Relaxed structures from a DFT study of the aqueous oxidation of the Ge-H bond of Ge(OH)3-H by HO2⁻; 3 further explicit waters, multistep oxidation

They can include metastable forms and fragments. Learned potentials proposed many of the starting structures.

The reactants' complex (1 Ge, 11 H and 8 O atoms, charge -1, singlet), relaxed in B3LYP-D4 in a continuum of water:
20
pbc="F F F"
O -0.363 -0.433 0.902
Ge -1.073 -1.479 -0.301
O 0.252 -2.303 -1.216
O -2.013 -0.489 -1.503
H -2.05 -2.559 0.164
O 2.181 -0.134 0.539
O 2.279 -0.375 -0.883
O -1.04 -0.797 3.435
O -0.584 2.117 0.3
O 1.082 1.832 -1.815
H 1.182 -0.277 0.721
H 1.041 -1.714 -1.217
H -1.528 0.317 -1.746
H 1.899 0.464 -1.277
H -0.524 -1.557 3.742
H -0.781 -0.687 2.471
H -1.507 2.298 0.067
H -0.562 1.14 0.558
H 1.659 2.609 -1.87
H 0.451 2.026 -1.071

The products' complex (1 Ge, 11 H and 8 O atoms, charge -1, singlet), relaxed in B3LYP-D4 in a continuum of water:
20
pbc="F F F"
O -1.186 -1.353 2.916
Ge -0.639 -0.755 1.31
O 0.735 -1.87 1.039
O -0.3 0.925 1.199
H -2.191 -2.099 0.156
O -1.928 -1.166 0.099
O -0.982 2.175 -1.032
O -0.735 -0.282 -2.304
O 1.83 -0.846 -1.306
O 2.133 1.427 0.283
H -1.916 -0.82 3.268
H 1.191 -1.621 0.198
H -0.741 1.717 -0.167
H -0.27 2.814 -1.184
H -0.79 0.659 -2.014
H -1.224 -0.743 -1.588
H 2.04 -0.012 -0.822
H 0.963 -0.66 -1.737
H 1.234 1.243 0.698
H 2.777 1.267 0.988

An intermediate (1 Ge, 11 H and 8 O atoms, charge -1, singlet), relaxed in B3LYP-D4 in a continuum of water:
20
pbc="F F F"
O 3.315 1.36 0.994
Ge 1.641 1.202 0.146
O 1.193 -0.394 0.943
O 2.415 0.969 -1.487
H 1.118 2.506 0.776
O -0.157 1.191 -0.767
O -0.255 0.342 -1.944
O -2.819 -1.838 0.519
O -2.352 0.834 0.686
O -0.294 -2.032 -0.631
H 3.955 0.716 0.654
H -0.331 -0.572 -1.555
H 1.703 0.714 -2.105
H -1.182 -2.066 -0.206
H -2.869 -2.18 1.424
H 1.927 -0.704 1.496
H -3.038 1.384 0.28
H -2.717 -0.855 0.62
H -1.531 0.984 0.132
H 0.278 -1.559 0.023
